Relaxed structures: SiCl3

Hydrostatic pressure was applied to SiCl3. The atoms and the lattice relaxed at each pressure.

SiCl3 (R-3), relaxed in HSE06+D3 (VASP):
{"group": "R-3", "cell": {"a": 6.405, "c": 21.265}, "sites": [["Cl", "18f", 0.0058, 0.7042, 0.0864], ["Si", "6c", 0, 0, 0.0548]]}

SiCl3 (R-3), relaxed in rev-vdW-DF2 (VASP):
{"group": "R-3", "cell": {"a": 6.187, "c": 20.546}, "sites": [["Cl", "18f", 0.0047, 0.3152, 0.0892], ["Si", "6c", 0, 0, 0.0567]]}

SiCl3 (R-3), relaxed in r2SCAN+D3(BJ) (VASP):
{"group": "R-3", "cell": {"a": 6.184, "c": 20.491}, "sites": [["Cl", "18f", 0.0051, 0.3129, 0.0889], ["Si", "6c", 0, 0, 0.0566]]}

SiCl3 (R-3), relaxed in LDA (GPAW):
{"group": "R-3", "cell": {"a": 5.954, "c": 19.869}, "sites": [["Cl", "18f", 0.0049, 0.3252, 0.0914], ["Si", "6c", 0, 0, 0.058]]}

SiCl3 (R-3), at 0.5 GPa, relaxed in HSE06+D3 (VASP):
{"group": "R-3", "cell": {"a": 6.232, "c": 20.778}, "sites": [["Cl", "18f", 0.0052, 0.3096, 0.0879], ["Si", "6c", 0, 0, 0.0559]]}

SiCl3 (R-3), at 0.5 GPa, relaxed in rev-vdW-DF2 (VASP):
{"group": "R-3", "cell": {"a": 6.085, "c": 20.205}, "sites": [["Cl", "18f", 0.004, 0.3202, 0.0901], ["Si", "6c", 0, 0, 0.0574]]}

SiCl3 (R-3), at 0.5 GPa, relaxed in r2SCAN+D3(BJ) (VASP):
{"group": "R-3", "cell": {"a": 6.082, "c": 20.174}, "sites": [["Cl", "18f", 0.0044, 0.3179, 0.0897], ["Si", "6c", 0, 0, 0.0573]]}

SiCl3 (R-3), at 0.5 GPa, relaxed in LDA (GPAW):
{"group": "R-3", "cell": {"a": 5.888, "c": 19.628}, "sites": [["Cl", "18f", 0.0042, 0.6755, 0.0919], ["Si", "6c", 0, 0, 0.0585]]}

SiCl3 (R-3), at 1 GPa, relaxed in HSE06+D3 (VASP):
{"group": "R-3", "cell": {"a": 6.123, "c": 20.448}, "sites": [["Cl", "18f", 0.0047, 0.3149, 0.0887], ["Si", "6c", 0, 0, 0.0566]]}

SiCl3 (R-3), at 1 GPa, relaxed in rev-vdW-DF2 (VASP):
{"group": "R-3", "cell": {"a": 6.012, "c": 19.955}, "sites": [["Cl", "18f", 0.0036, 0.3239, 0.0906], ["Si", "6c", 0, 0, 0.0579]]}

SiCl3 (R-3), at 1 GPa, relaxed in r2SCAN+D3(BJ) (VASP):
{"group": "R-3", "cell": {"a": 6.01, "c": 19.935}, "sites": [["Cl", "18f", 0.0039, 0.3214, 0.0903], ["Si", "6c", 0, 0, 0.0578]]}

SiCl3 (R-3), at 1 GPa, relaxed in LDA (GPAW):
{"group": "R-3", "cell": {"a": 5.835, "c": 19.452}, "sites": [["Cl", "18f", 0.0019, 0.3389, 0.7588], ["Si", "6c", 0, 0, 0.0589]]}

SiCl3 (R-3), at 1.5 GPa, relaxed in HSE06+D3 (VASP):
{"group": "R-3", "cell": {"a": 6.044, "c": 20.193}, "sites": [["Cl", "18f", 0.0043, 0.6856, 0.0894], ["Si", "6c", 0, 0, 0.0571]]}

SiCl3 (R-3), at 1.5 GPa, relaxed in rev-vdW-DF2 (VASP):
{"group": "R-3", "cell": {"a": 5.955, "c": 19.75}, "sites": [["Cl", "18f", 0.0033, 0.327, 0.091], ["Si", "6c", 0, 0, 0.0583]]}

SiCl3 (R-3), at 1.5 GPa, relaxed in r2SCAN+D3(BJ) (VASP):
{"group": "R-3", "cell": {"a": 5.954, "c": 19.74}, "sites": [["Cl", "18f", 0.0035, 0.3243, 0.0906], ["Si", "6c", 0, 0, 0.0582]]}

SiCl3 (R-3), at 1.5 GPa, relaxed in LDA (GPAW):
{"group": "R-3", "cell": {"a": 5.793, "c": 19.287}, "sites": [["Cl", "18f", 0.0005, 0.6639, 0.241], ["Si", "6c", 0, 0, 0.0592]]}
